Relaxed surfaces of Lu2Sc2Te3Se2S2 (P-1)

Miller indices refer to the conventional cell with roughly a = 4.0 Å, b = 5.5 Å, c = 13.3 Å, alpha = 91.5°, beta = 92.8°, gamma = 89.2°. A slab's termination, or an adsorbate's site, needn't be the most stable one. Unless it was free, the lattice is the bulk crystal's, which may come from another functional.

A (011) slab (6 Lu, 6 S, 6 Sc, 6 Se and 9 Te atoms), relaxed in r2SCAN:
33
Lattice="4.0488 0 0 0.8747 14.6337 0 0 0 28.2109" pbc="T T F"
Se 0.419 5.905 7.65
Te 3.356 1.582 7.763
S 2.57 12.84 7.787
Sc 4.603 11.574 8.579
Lu 2.433 4.452 8.674
Te 2.531 9.403 8.905
Sc 0.476 7.471 9.84
Lu 2.635 14.578 9.823
Te 0.292 2.619 10.18
S 2.483 6.061 10.713
Se 4.646 12.938 10.767
Se 0.632 8.393 12.482
S 1.822 0.48 12.668
Te 3.723 3.615 13.081
Lu 2.695 6.714 13.34
Sc 4.706 13.7 13.393
Te 2.661 11.709 14.105
Sc 0.616 9.719 14.818
Lu 1.753 2.071 14.871
Te 0.724 5.17 15.129
S 2.625 8.305 15.543
Se 3.816 0.392 15.729
Se 0.677 10.481 17.444
S 1.964 2.724 17.498
Te 4.155 6.166 18.031
Sc 3.971 1.314 18.371
Lu 2.687 8.841 18.388
Te 2.791 14.016 19.306
Lu 2.014 4.333 19.537
Sc 0.719 11.845 19.632
Te 1.091 7.203 20.448
S 2.752 10.579 20.424
Se 4.028 2.88 20.561

A (01-1) slab (6 Lu, 6 S, 6 Sc, 6 Se and 9 Te atoms), relaxed in r2SCAN:
33
Lattice="4.0488 0 0 0.6754 14.2824 0 0 0 28.8209" pbc="T T F"
Te 4.491 12.297 7.501
Se 0.472 8.443 7.589
S 2.516 1.718 8.258
Lu 2.477 10.085 8.374
Sc 0.497 3.115 8.889
Te 2.525 5.236 9.129
Sc 0.498 7.253 9.919
Te 1.182 12.362 10.172
Lu 2.544 0.397 10.507
S 2.541 8.745 10.624
Se 0.518 2.124 11.261
Se 0.486 6.61 12.638
Te 4.478 10.724 13.115
S 3.189 14.113 13.182
Lu 2.483 8.374 13.341
Sc 0.518 1.324 13.834
Te 2.561 3.352 14.41
Sc 0.556 5.38 14.987
Lu 3.315 12.612 15.479
S 2.609 6.873 15.638
Te 1.32 10.262 15.706
Se 0.588 0.093 16.183
Se 0.556 4.58 17.56
S 3.257 12.242 18.197
Lu 2.579 6.307 18.314
Te 0.567 8.624 18.649
Sc 1.251 13.734 18.902
Te 2.598 1.468 19.692
Sc 0.577 3.589 19.931
Lu 3.322 10.901 20.446
S 2.607 4.986 20.563
Se 1.278 12.544 21.231
Te 1.307 8.689 21.32

A (01-2) slab (6 Lu, 6 S, 6 Sc, 6 Se and 9 Te atoms), relaxed in r2SCAN with the first 13 atoms held:
33
Lattice="4.0488 0 0 0.5758 16.962 0 0 0 28.3903" pbc="T T F"
S 2.347 3.869 11.914
S 2.278 13.093 12.182
Sc 0.335 5.139 12.883
Te 1.057 16.358 13.206
Se 4.285 10.413 13.558
Lu 2.496 1.737 13.672
Te 2.362 6.811 14.195
Lu 2.228 11.885 14.718
Se 0.44 3.209 14.832
Te 4.243 14.225 15.185
Sc 0.34 8.483 15.508
S 2.447 0.529 16.209
S 2.377 9.752 16.476
S 2.295 7.016 7.757
Te 0.226 2.906 8.604
Sc 4.32 8.198 8.75
Se 4.323 13.971 9.354
Lu 2.288 5.037 9.529
Te 2.289 10.232 9.631
Te 3.903 0.884 10.616
Lu 2.272 15.202 10.638
Se 0.272 6.595 10.716
Sc 4.304 11.897 11.08
Sc 0.42 1.724 17.31
Se 0.404 7.026 17.674
Te 0.821 12.738 17.774
Lu 3.028 15.381 17.752
Te 2.435 3.39 18.76
Lu 2.437 8.585 18.861
Se 0.977 16.613 19.037
Sc 0.405 5.423 19.64
Te 0.45 10.716 19.787
S 2.43 6.606 20.633

A (010) slab (4 Lu, 4 S, 4 Sc, 4 Se and 6 Te atoms), relaxed in r2SCAN with the first 11 atoms held:
22
Lattice="4.0488 0 0 0.7751 13.3965 0 0 0 24.8069" pbc="T T F"
Lu 2.427 11.212 10.341
Se 4.484 9.339 10.395
Lu 2.596 2.564 10.607
Se 0.539 4.437 10.554
Te 0.581 0.468 11.75
Sc 0.539 9.107 13.128
S 2.577 10.702 13.057
Te 2.561 6.983 13.193
S 2.546 3.263 13.328
Sc 0.535 4.858 13.257
Te 3.767 0.1 14.636
Te 2.5 6.79 7.311
S 2.499 10.441 7.687
Sc 4.524 8.966 7.856
S 2.495 3.179 7.956
Sc 0.48 4.671 7.996
Te 4.414 13.278 9.184
Lu 2.508 11.325 15.56
Lu 2.552 2.642 15.821
Se 4.545 9.584 15.844
Se 0.515 4.398 15.998
Te 0.749 0.439 17.26
